Relaxed structures: P63/mmc ZrNi3(10-10) on P21/c HfO2(10-1)

3 cells of ZrNi3(10-10) on 2 of HfO2(10-1), with [1-210] along [010]; the film is strained by +4.8% and −1.5% in the plane and −1.3% along its normal. The learned potential PET-MAD placed the film on the substrate, for up to three pairs of terminations. DFT then relaxed up to 6 Å on each side of the interface, with the rest of the substrate held and the rest of the film rigid, and the same atoms of each slab alone.

The strained slab of P63/mmc ZrNi3(10-10) alone (54 Ni and 18 Zr atoms), relaxed in r2SCAN+rVV10:
72
Lattice="5.1704 0 0 0 13.4022 0 0 0 25.6" pbc="T T F"
Zr 5.083 3.716 6.882
Zr 5.083 8.184 6.882
Zr 5.083 12.651 6.882
Ni 2.497 3.716 7.072
Ni 2.498 8.183 7.072
Ni 2.497 12.651 7.072
Ni 1.302 1.483 7.578
Ni 3.693 1.483 7.578
Ni 1.302 5.95 7.578
Ni 3.693 5.95 7.578
Ni 1.302 10.417 7.578
Ni 3.693 10.418 7.578
Ni 1.247 3.718 9.055
Ni 3.748 3.718 9.055
Ni 1.247 8.186 9.055
Ni 3.748 8.186 9.055
Ni 1.247 12.653 9.055
Ni 3.748 12.653 9.055
Ni 2.497 1.484 9.74
Ni 2.498 5.952 9.739
Ni 2.497 10.419 9.739
Zr 5.083 1.484 9.76
Zr 5.083 5.952 9.759
Zr 5.082 10.419 9.76
Zr 2.498 3.718 11.328
Zr 2.498 8.185 11.328
Zr 2.498 12.653 11.328
Ni 5.083 3.718 11.396
Ni 5.083 8.186 11.396
Ni 5.083 12.653 11.396
Ni 1.133 1.488 12.095
Ni 3.862 1.482 12.095
Ni 3.862 5.949 12.095
Ni 1.133 5.955 12.095
Ni 1.133 10.422 12.095
Ni 3.862 10.416 12.095
Ni 1.133 3.722 13.508
Ni 3.863 3.716 13.509
Ni 1.133 8.19 13.508
Ni 3.863 8.183 13.509
Ni 1.133 12.657 13.508
Ni 3.863 12.65 13.509
Ni 5.083 1.485 14.21
Ni 5.083 5.952 14.21
Ni 5.083 10.42 14.21
Zr 2.498 1.484 14.265
Zr 2.498 5.952 14.265
Zr 2.498 10.419 14.265
Ni 2.497 3.719 15.843
Zr 5.083 3.718 15.84
Ni 2.497 8.186 15.843
Zr 5.083 8.185 15.84
Ni 2.497 12.654 15.843
Zr 5.083 12.652 15.84
Ni 1.243 1.485 16.523
Ni 3.753 1.484 16.522
Ni 1.243 5.952 16.523
Ni 3.753 5.952 16.522
Ni 1.243 10.419 16.523
Ni 3.753 10.419 16.522
Ni 1.309 3.716 18.018
Ni 3.689 3.718 18.018
Ni 1.309 8.184 18.018
Ni 3.689 8.185 18.018
Ni 1.309 12.651 18.018
Ni 3.689 12.653 18.018
Ni 2.498 1.484 18.517
Ni 2.498 5.952 18.517
Ni 2.498 10.419 18.517
Zr 5.083 1.483 18.69
Zr 5.083 5.95 18.69
Zr 5.083 10.418 18.69

The interface (40 Hf, 54 Ni, 80 O and 18 Zr atoms), relaxed in r2SCAN+rVV10:
192
Lattice="5.1704 0 0 0 13.4022 0 0 0 46.08" pbc="T T F"
O 4.761 5.865 6.694
O 4.761 12.566 6.694
Hf 4.998 0.942 7.631
O 3.947 2.889 7.601
Hf 4.998 7.643 7.631
O 3.947 9.59 7.601
O 1.231 2.549 7.815
O 1.231 9.25 7.815
Hf 0.091 4.399 8.009
Hf 0.091 11.1 8.009
O 0.968 6.367 8.653
O 0.968 13.069 8.653
O 3.497 0.722 8.861
O 3.497 7.423 8.861
Hf 2.743 2.687 9.3
Hf 2.743 9.388 9.3
O 3.851 4.677 9.504
O 3.851 11.378 9.504
O 1.332 4.205 9.842
O 1.332 10.906 9.842
Hf 2.378 6.146 10.054
Hf 2.378 12.847 10.054
O 1.713 1.393 10.582
O 1.713 8.094 10.582
O 4.292 2.514 10.775
O 4.292 9.215 10.775
Hf 4.954 4.398 11.418
Hf 4.954 11.099 11.418
O 3.93 6.389 11.571
O 3.93 13.091 11.571
O 1.254 5.922 11.84
O 1.254 12.623 11.84
Hf 0.209 1.22 11.946
Hf 0.209 7.921 11.946
O 0.848 3.136 12.61
O 0.848 9.838 12.61
O 3.433 4.235 12.773
O 3.433 10.936 12.773
Hf 2.799 6.173 13.408
Hf 2.799 12.874 13.408
O 3.837 1.446 13.548
O 3.837 8.147 13.548
O 1.334 0.967 13.81
O 1.334 7.668 13.81
Hf 2.371 2.941 13.95
Hf 2.371 9.642 13.95
O 1.737 4.879 14.585
O 1.737 11.58 14.585
O 4.323 5.977 14.748
O 4.323 12.678 14.748
Hf 4.956 1.214 15.382
Hf 4.956 7.915 15.382
O 3.919 3.188 15.522
O 3.919 9.889 15.522
O 1.252 2.709 15.785
O 1.252 9.41 15.785
Hf 0.214 4.683 15.925
Hf 0.214 11.384 15.925
O 0.848 6.621 16.559
O 0.848 13.322 16.559
O 3.433 1.018 16.722
O 3.433 7.72 16.722
Hf 2.799 2.956 17.357
Hf 2.799 9.657 17.357
O 3.837 4.93 17.497
O 3.837 11.631 17.497
O 1.334 4.452 17.759
O 1.334 11.153 17.759
Hf 2.371 6.426 17.899
Hf 2.371 13.127 17.899
O 1.737 1.662 18.534
O 1.737 8.363 18.534
O 4.323 2.761 18.696
O 4.323 9.462 18.696
Hf 4.956 4.698 19.331
Hf 4.956 11.399 19.331
O 3.919 6.673 19.471
O 3.919 13.374 19.471
O 1.252 6.194 19.734
O 1.252 12.895 19.734
Hf 0.214 1.467 19.874
Hf 0.214 8.168 19.874
O 0.848 3.404 20.508
O 0.848 10.105 20.508
O 3.433 4.503 20.671
O 3.433 11.204 20.671
Hf 2.785 6.444 21.312
Hf 2.783 13.129 21.311
O 3.84 1.709 21.45
O 3.844 8.397 21.471
O 1.33 1.236 21.692
O 1.318 7.936 21.723
Hf 2.372 3.204 21.85
Hf 2.366 9.914 21.864
O 1.671 5.136 22.424
O 1.674 11.814 22.421
O 4.161 6.283 22.834
O 4.2 12.974 22.761
Hf 4.968 1.491 23.277
Hf 4.962 8.206 23.332
O 3.9 3.446 23.43
O 3.915 10.142 23.437
O 1.278 2.953 23.694
Hf 0.208 4.926 23.816
O 1.288 9.665 23.751
Hf 0.208 11.66 23.861
O 0.974 0.186 24.277
O 0.952 6.901 24.387
O 3.666 1.368 24.865
O 3.611 8.113 24.924
Hf 2.779 10.031 25.349
Hf 2.768 3.177 25.356
O 3.886 11.828 25.414
O 3.973 5.026 25.477
O 1.354 4.715 25.559
Hf 2.55 6.509 25.586
O 1.37 11.495 25.576
Hf 2.427 13.36 25.674
O 1.451 1.736 26.349
O 1.51 8.991 26.666
Zr 0.054 5.111 27.448
Ni 4.028 11.839 27.492
Ni 1.433 11.889 27.587
Ni 1.512 3.008 27.748
Ni 1.491 7.339 27.662
Ni 3.974 2.994 27.804
Ni 3.99 7.324 27.753
Zr 0.23 0.748 28.113
Ni 2.776 9.542 28.17
Zr 0.16 9.622 28.193
Ni 2.837 0.581 28.34
Ni 2.652 5.204 28.295
Zr 2.775 11.793 29.759
Ni 0.174 11.852 29.788
Ni 0.174 2.879 29.896
Zr 2.743 2.91 29.933
Ni 0.183 7.322 29.86
Zr 2.757 7.305 29.896
Ni 1.366 0.647 30.529
Ni 4.145 0.662 30.539
Ni 1.328 5.099 30.531
Ni 4.163 5.1 30.489
Ni 1.358 9.567 30.526
Ni 4.108 9.566 30.521
Ni 1.375 11.806 31.944
Ni 4.13 11.808 31.95
Ni 1.373 2.867 32.018
Ni 4.13 2.872 32.013
Ni 1.371 7.34 31.998
Ni 4.132 7.341 31.995
Ni 0.163 0.638 32.672
Ni 0.163 5.105 32.672
Ni 0.163 9.573 32.672
Zr 2.748 0.639 32.754
Zr 2.748 5.106 32.754
Zr 2.748 9.574 32.754
Zr 0.163 2.872 34.25
Ni 2.748 2.873 34.33
Zr 0.163 7.339 34.25
Ni 2.748 7.34 34.33
Zr 0.163 11.806 34.25
Ni 2.748 11.808 34.33
Ni 1.527 0.639 35.027
Ni 3.969 0.638 35.027
Ni 1.527 5.106 35.027
Ni 3.969 5.105 35.027
Ni 1.527 9.573 35.027
Ni 3.969 9.572 35.027
Ni 1.54 2.871 36.448
Ni 3.957 2.871 36.447
Ni 1.54 7.338 36.448
Ni 3.957 7.338 36.447
Ni 1.54 11.806 36.448
Ni 3.957 11.805 36.447
Ni 2.748 0.636 37.139
Ni 2.748 5.104 37.139
Ni 2.748 9.571 37.139
Zr 0.163 0.637 37.251
Zr 0.163 5.105 37.251
Zr 0.163 9.572 37.251
Zr 2.749 2.867 38.741
Zr 2.749 7.334 38.741
Zr 2.749 11.801 38.741
Ni 0.165 2.871 38.779
Ni 0.165 7.338 38.779
Ni 0.165 11.806 38.779
Ni 1.398 0.633 39.404
Ni 4.1 0.631 39.405
Ni 1.398 5.101 39.404
Ni 4.1 5.098 39.405
Ni 1.398 9.568 39.404
Ni 4.1 9.566 39.405

The strained slab of P63/mmc ZrNi3(10-10) alone (54 Ni and 18 Zr atoms), relaxed in r2SCAN+rVV10:
72
Lattice="5.1704 0 0 0 13.4022 0 0 0 25.6" pbc="T T F"
Ni 1.495 2.876 6.861
Ni 3.986 2.876 6.861
Ni 1.495 7.344 6.861
Ni 3.986 7.344 6.861
Ni 1.496 11.811 6.861
Ni 3.986 11.811 6.861
Ni 2.741 0.643 7.442
Ni 2.741 5.111 7.442
Ni 2.741 9.578 7.443
Zr 0.156 0.642 7.58
Zr 0.156 5.11 7.58
Zr 0.156 9.578 7.58
Zr 2.741 2.877 9.034
Zr 2.741 7.344 9.034
Zr 2.741 11.812 9.034
Ni 0.155 2.877 9.139
Ni 0.155 7.344 9.139
Ni 0.155 11.812 9.139
Ni 1.369 0.643 9.853
Ni 4.112 0.643 9.853
Ni 1.369 5.111 9.853
Ni 4.112 5.111 9.853
Ni 1.369 9.578 9.853
Ni 4.112 9.578 9.853
Ni 1.374 2.877 11.258
Ni 4.107 2.877 11.258
Ni 1.374 7.345 11.258
Ni 4.107 7.345 11.258
Ni 1.374 11.812 11.258
Ni 4.107 11.812 11.258
Ni 0.155 0.643 11.971
Ni 0.155 5.111 11.971
Ni 0.155 9.578 11.971
Zr 2.741 0.644 12.052
Zr 2.741 5.112 12.052
Zr 2.741 9.579 12.052
Zr 0.156 2.877 13.549
Zr 0.156 7.344 13.549
Zr 0.156 11.812 13.549
Ni 2.741 2.878 13.629
Ni 2.741 7.346 13.629
Ni 2.741 11.813 13.629
Ni 1.519 0.644 14.325
Ni 3.961 0.643 14.325
Ni 1.519 5.111 14.325
Ni 3.961 5.111 14.325
Ni 1.519 9.579 14.325
Ni 3.961 9.578 14.325
Ni 1.532 2.876 15.747
Ni 3.95 2.876 15.745
Ni 1.532 7.344 15.747
Ni 3.95 7.343 15.745
Ni 1.532 11.811 15.747
Ni 3.95 11.811 15.745
Ni 2.74 0.642 16.438
Ni 2.74 5.109 16.438
Ni 2.74 9.576 16.438
Zr 0.155 0.643 16.549
Zr 0.155 5.11 16.549
Zr 0.155 9.578 16.549
Zr 2.742 2.872 18.039
Zr 2.742 7.339 18.039
Zr 2.742 11.807 18.039
Ni 0.158 2.877 18.077
Ni 0.158 7.344 18.077
Ni 0.158 11.811 18.077
Ni 1.39 0.639 18.703
Ni 4.093 0.636 18.703
Ni 1.39 5.106 18.703
Ni 4.093 5.104 18.703
Ni 1.39 9.574 18.703
Ni 4.093 9.571 18.703
